Relaxed structures: In0.1875Al0.0625Ga0.75As/Al0.125Ga0.875As0.9375Sb0.0625 on GaAs(001)

Each layer is strained to the substrate's lattice, and an alloy is one quasirandom cell.

Bulk Al0.125Ga0.875As0.9375Sb0.0625, strained in its (001) plane (2 Al, 15 As, 14 Ga and 1 Sb atoms), relaxed in r2SCAN+rVV10:
32
Lattice="7.9917 0 0 0 7.9917 0 0 0 11.4188" pbc="T T T"
Ga 0 4 0.71
Ga 0 7.987 0.71
Ga 3.996 4.085 0.792
Ga 3.996 7.904 0.792
As 1.982 4.012 2.166
As 6.01 4.01 2.165
As 1.981 7.976 2.167
As 6.011 7.979 2.167
Ga 1.999 1.999 3.573
Al 5.995 2 3.571
Ga 1.983 5.992 3.592
Ga 6.008 5.993 3.588
As 3.998 1.998 4.996
As 7.99 1.998 4.995
As 0 5.997 4.996
As 3.996 5.994 4.996
Ga 3.994 0 6.424
Ga 0.001 4.012 6.398
Ga 3.994 3.996 6.421
Al 0.002 7.98 6.4
As 1.982 4.013 7.826
As 6.009 4.012 7.824
As 1.982 7.971 7.826
As 6.01 7.972 7.824
Ga 1.913 1.997 9.2
Ga 6.078 1.997 9.2
Ga 1.997 5.993 9.282
Ga 5.995 5.993 9.281
As 0 1.997 10.7
Sb 3.995 2 10.707
As 0.001 5.994 10.704
As 3.995 5.993 10.709

A superlattice of the two layers (4 Al, 47 As, 39 Ga, 5 In and 1 Sb atoms), relaxed in r2SCAN:
96
Lattice="7.9917 0 0 0 7.9917 0 0 0 34.5635" pbc="T T T"
In 0.028 0.035 0.741
Ga 3.97 0.02 0.717
Ga 0.03 3.961 0.72
Ga 3.978 3.977 0.673
As 5.977 3.903 2.064
As 5.892 0.104 2.188
As 2.031 3.989 2.162
As 2.1 0.001 2.286
Ga 2.041 2.031 3.648
Ga 5.946 2.042 3.634
Ga 2.05 5.956 3.644
In 5.964 5.962 3.628
As 7.986 2.096 4.997
As 3.997 2.017 5.131
As 0.1 5.896 5.084
As 3.918 5.99 5.206
In 0.011 0.022 6.559
Ga 3.982 0.021 6.587
Al 0.016 3.977 6.554
Ga 3.985 3.987 6.577
As 2.007 3.981 7.993
As 5.987 3.995 7.973
As 2.085 0.009 8.107
As 5.906 0 8.087
Ga 2.033 2.032 9.452
Ga 5.954 2.034 9.453
Ga 2.033 5.954 9.454
Ga 5.957 5.956 9.454
As 0.01 2.086 10.792
As 0 5.902 10.816
As 3.979 2.02 10.916
As 3.994 5.973 10.937
In 0.022 0.011 12.326
Ga 3.976 0.014 12.335
Ga 0.021 3.978 12.315
Ga 3.982 3.983 12.367
As 6.01 3.909 13.719
As 5.902 0.093 13.797
As 1.989 3.997 13.805
As 2.089 7.986 13.884
Ga 2.012 2.014 15.262
Ga 5.978 2.021 15.26
Ga 2.014 5.973 15.275
In 5.984 5.975 15.27
As 0 1.996 16.676
As 3.994 2.023 16.703
As 0.095 5.994 16.772
As 3.905 5.974 16.798
Ga 0.02 0.02 18.141
Ga 3.978 0.024 18.135
Ga 0.02 3.973 18.142
Ga 3.978 3.974 18.175
As 5.991 0.01 19.539
As 2.002 0.029 19.579
As 1.994 3.967 19.591
As 5.998 3.986 19.551
Ga 1.997 1.997 21.027
Al 5.995 1.997 20.978
Ga 2.005 5.995 20.962
Ga 5.985 5.995 20.952
As 4.008 1.997 22.418
As 7.977 1.997 22.415
As 3.997 5.994 22.395
As 7.989 6.001 22.352
Ga 3.997 3.999 23.83
Ga 7.988 4.028 23.789
Ga 3.997 7.987 23.833
Al 7.989 7.967 23.791
As 1.976 4.015 25.225
As 6.013 4.016 25.228
As 1.974 7.968 25.221
As 6.016 7.967 25.224
Ga 1.907 1.994 26.6
Ga 6.081 1.994 26.6
Ga 1.991 5.995 26.68
Ga 5.999 5.995 26.68
Sb 3.995 1.99 28.104
As 7.989 1.996 28.11
As 3.996 6.003 28.096
As 7.989 5.994 28.107
Ga 7.987 4.004 29.536
Ga 7.987 7.982 29.539
Ga 3.998 4.093 29.582
Ga 3.998 7.896 29.62
As 1.999 4.026 30.961
As 5.99 4.015 30.977
As 1.977 7.961 30.991
As 6.013 7.972 31.008
Ga 2.014 2.011 32.347
Al 5.976 2.011 32.387
Ga 1.987 5.98 32.429
Ga 6.003 5.98 32.432
As 0.019 2.086 33.735
As 3.973 1.988 33.808
As 0.003 5.908 33.832
As 3.991 6.003 33.854
